Relaxed structures: Im-3m Na(110) on Pm-3m NiAl(110)

2 cells of Na(110) on 2 of NiAl(110), with [001] along [1-10]; the film is strained by −3.4% and −3.4% in the plane and +2.8% along its normal. The learned potential PET-MAD placed the film on the substrate, for up to three pairs of terminations. DFT then relaxed up to 6 Å on each side of the interface, with the rest of the substrate held and the rest of the film rigid, and the same atoms of each slab alone.

The interface (Al12Na8Ni12), relaxed in r2SCAN+rVV10:
32
Lattice="0 4.0408 0 -5.7145 0 0 0 0 35.84" pbc="T T F"
Al -4.286 0.004 7.009
Al -1.429 0.004 7.009
Ni -2.857 2.023 7.147
Ni 0 2.023 7.147
Al -4.287 2.02 9.069
Al -1.429 2.02 9.069
Ni -2.858 4.04 9.124
Ni -0.001 4.04 9.124
Al -4.286 0 11.101
Al -1.429 0 11.101
Ni -2.857 2.02 11.092
Ni 0 2.02 11.092
Al -4.285 2.019 13.119
Al -1.429 2.019 13.119
Ni -2.857 4.039 13.128
Ni 0 4.038 13.136
Ni -2.857 2.021 15.132
Ni 0 2.022 15.126
Al -4.268 0.001 15.156
Al -1.445 0.001 15.156
Ni -5.714 0.002 17.039
Ni -2.857 0.001 17.165
Al -4.301 2.022 17.182
Al -1.413 2.022 17.182
Na -5.708 3.99 19.727
Na -2.852 1.947 19.896
Na -5.634 1.974 22.87
Na -2.778 3.982 22.93
Na -2.814 1.964 25.927
Na -5.671 3.984 25.927
Na -5.664 1.964 28.883
Na -2.807 3.985 28.883

The strained slab of Im-3m Na(110) alone (Na8), relaxed in r2SCAN+rVV10:
8
Lattice="0 4.0408 0 -5.7145 0 0 0 0 22.4" pbc="T T F"
Na -2.81 1.968 6.642
Na -5.668 3.989 6.642
Na -5.674 1.967 9.689
Na -2.816 3.988 9.689
Na -2.814 1.964 12.697
Na -5.672 3.985 12.697
Na -5.664 1.965 15.653
Na -2.807 3.985 15.653
